Relaxed surfaces of TaW7 (P4/mmm)

Miller indices refer to the conventional cell with roughly a = 4.5 Å, c = 6.4 Å. A slab's termination, or an adsorbate's site, needn't be the most stable one. Unless it was free, the lattice is the bulk crystal's, which may come from another functional.

A (112) slab with F added as an adsorbate (1 F, 4 Ta and 28 W atoms), relaxed in r2SCAN with the first 16 atoms held:
33
Lattice="6.3605 0 0 0 9.0046 0 0 0 21.6753" pbc="T T F"
Ta 0 4.524 6.179
W 0 0.008 6.296
W 3.18 0.017 6.32
W 1.595 2.244 6.276
W 4.766 2.244 6.276
W 3.18 4.515 6.306
W 1.613 6.789 6.296
W 4.748 6.789 6.296
W 0 2.282 8.437
W 0 6.755 8.447
W 1.586 0.003 8.457
W 4.775 0.003 8.457
Ta 3.18 2.269 8.471
W 1.586 4.53 8.458
W 4.775 4.53 8.458
W 3.18 6.767 8.466
Ta 6.352 0.023 10.712
W 1.593 2.283 10.709
W 4.767 2.278 10.714
W 3.176 4.542 10.734
W 6.358 4.516 10.7
W 1.587 6.751 10.721
W 4.757 6.766 10.738
W 3.184 9.001 10.753
W 0.074 6.731 12.826
W 1.559 0.069 12.868
W 3.167 2.269 12.862
W 6.344 2.251 12.851
W 1.582 4.505 12.885
W 4.802 4.481 12.87
W 4.748 0.077 12.974
Ta 3.186 6.777 13.087
F 4.178 7.768 14.613

A (001) slab (2 Ta and 14 W atoms), relaxed in RPBE with the first 10 atoms held:
16
Lattice="4.538 0 0 0 4.538 0 0 0 26.1409" pbc="T T F"
W 2.269 0 6.347
W 0 2.269 6.347
W 0 0 7.769
W 2.269 2.269 7.759
W 2.269 0 9.386
W 0 2.269 9.386
Ta 0 0 11.009
W 2.269 2.269 11.009
W 2.269 0 12.632
W 0 2.269 12.632
W 0 0 14.216
W 2.269 2.269 14.2
W 2.269 0 15.836
W 0 2.269 15.836
W 2.269 2.269 17.208
Ta 0 0 17.413

A (001) slab with CO added as an adsorbate (1 C, 1 O, 4 Ta and 28 W atoms), relaxed in RPBE with the first 20 atoms held:
34
Lattice="4.538 4.538 0 -4.538 4.538 0 0 0 26.1409" pbc="T T F"
W 0 2.269 6.347
W -2.269 4.538 6.347
W 2.269 4.538 6.347
W 0 6.807 6.347
W 0 0 7.769
W -2.269 2.269 7.759
W 2.269 2.269 7.759
W 0 4.538 7.769
W 0 2.269 9.386
W -2.269 4.538 9.386
W 2.269 4.538 9.386
W 0 6.807 9.386
Ta 0 0 11.009
W -2.269 2.269 11.009
W 2.269 2.269 11.009
Ta 0 4.538 11.009
W 0 2.269 12.632
W -2.269 4.538 12.632
W 2.269 4.538 12.632
W 0 6.807 12.632
W 0.002 4.557 14.224
W -2.256 6.804 14.204
W 2.252 6.811 14.202
W -0.004 9.054 14.222
W -0.017 2.267 15.733
W 2.276 4.532 15.834
W -2.274 4.544 15.866
W 0.022 6.806 15.855
W -2.147 2.308 17.312
W 2.112 2.263 17.286
Ta 0.082 4.512 17.489
Ta 4.453 4.525 17.469
C 0.104 2.16 18.051
O -0.743 3.024 18.833

A (001) slab with CO added as an adsorbate (1 C, 1 O, 4 Ta and 28 W atoms), relaxed in RPBE with the first 20 atoms held:
34
Lattice="4.538 4.538 0 -4.538 4.538 0 0 0 26.1409" pbc="T T F"
Ta 0 0 6.217
Ta 0 4.538 6.217
W -2.269 2.269 6.421
W 2.269 2.269 6.421
W 0 2.269 7.794
W -2.269 4.538 7.794
W 2.269 4.538 7.794
W 0 6.807 7.794
W 0 0 9.416
W -2.269 2.269 9.416
W 2.269 2.269 9.416
W 0 4.538 9.416
W 0 2.269 11.009
W -2.269 4.538 11.009
W 2.269 4.538 11.009
W 0 6.807 11.009
Ta 0 0 12.632
W -2.269 2.269 12.632
W 2.269 2.269 12.632
Ta 0 4.538 12.632
W 0.002 2.284 14.242
W 2.254 4.536 14.242
W -2.248 4.537 14.252
W 0.001 6.786 14.252
W -4.53 4.53 15.748
W -2.261 2.261 15.908
W 2.258 2.28 15.874
W -0.007 4.545 15.885
W 0.012 2.172 17.35
W 2.366 4.526 17.35
W -2.298 4.596 17.382
W -0.058 6.836 17.382
C -0.109 0.109 18.04
O -3.8 3.8 18.793

A (001) slab (4 Ta and 28 W atoms), relaxed in RPBE with the first 20 atoms held:
32
Lattice="4.538 4.538 0 -4.538 4.538 0 0 0 26.1409" pbc="T T F"
W 0 2.269 6.347
W -2.269 4.538 6.347
W 2.269 4.538 6.347
W 0 6.807 6.347
W 0 0 7.769
W -2.269 2.269 7.759
W 2.269 2.269 7.759
W 0 4.538 7.769
W 0 2.269 9.386
W -2.269 4.538 9.386
W 2.269 4.538 9.386
W 0 6.807 9.386
Ta 0 0 11.009
W -2.269 2.269 11.009
W 2.269 2.269 11.009
Ta 0 4.538 11.009
W 0 2.269 12.632
W -2.269 4.538 12.632
W 2.269 4.538 12.632
W 0 6.807 12.632
W -2.269 2.288 14.205
W 2.269 2.288 14.205
W 0 4.522 14.227
W 0 9.06 14.227
W 0 2.23 15.819
W -2.269 4.557 15.823
W 2.269 4.557 15.823
W 0 6.769 15.819
W -2.269 2.504 17.283
W 2.27 2.504 17.283
Ta 0 4.32 17.428
Ta 0 8.861 17.427
